Relaxed structures from a DFT study of gaseous Al(C5Me5); name: (pentamethylcyclopentadienyl)aluminium

They can include metastable forms and fragments. An ion may have rearranged or come apart. Learned potentials proposed many of the starting structures.

The neutral form of Al(C5Me5) (1 Al, 10 C and 15 H atoms, singlet), relaxed in ωB97X-D3(BJ):
26
pbc="F F F"
Al 0.919 -1.033 -1.308
C -2.27 -1.457 -0.335
C -1.016 -0.648 -0.146
C 0.021 -0.916 0.796
C 0.053 -2.058 1.774
C 1.004 0.11 0.674
C 2.254 0.24 1.5
C 0.572 1.014 -0.342
C 1.288 2.265 -0.773
C -0.675 0.545 -0.849
C -1.506 1.213 -1.909
H -2.636 -1.399 -1.37
H -2.105 -2.519 -0.1
H -3.076 -1.093 0.323
H -0.432 -1.776 2.724
H -0.473 -2.941 1.383
H 1.084 -2.362 2.008
H 2.064 0.835 2.409
H 2.631 -0.742 1.82
H 3.059 0.739 0.94
H 1.087 2.503 -1.828
H 0.966 3.13 -0.17
H 2.378 2.168 -0.657
H -0.881 1.767 -2.624
H -2.213 1.932 -1.46
H -2.097 0.483 -2.481

The cation of Al(C5Me5) (1 Al, 10 C and 15 H atoms, charge +1, doublet), relaxed in ωB97X-D3(BJ):
26
pbc="F F F"
Al 0.849 -0.954 -1.199
C -2.272 -1.471 -0.344
C -0.998 -0.688 -0.188
C 0.049 -0.956 0.767
C 0.056 -2.067 1.78
C 1.042 0.082 0.643
C 2.264 0.242 1.503
C 0.608 0.992 -0.388
C 1.299 2.266 -0.788
C -0.653 0.516 -0.902
C -1.504 1.206 -1.93
H -2.668 -1.409 -1.366
H -2.134 -2.531 -0.091
H -3.038 -1.064 0.335
H -0.447 -1.728 2.699
H -0.478 -2.955 1.417
H 1.077 -2.366 2.052
H 2.012 0.844 2.39
H 2.646 -0.726 1.856
H 3.075 0.758 0.971
H 1.092 2.533 -1.833
H 0.94 3.093 -0.155
H 2.388 2.198 -0.659
H -0.898 1.778 -2.646
H -2.184 1.914 -1.43
H -2.123 0.495 -2.494
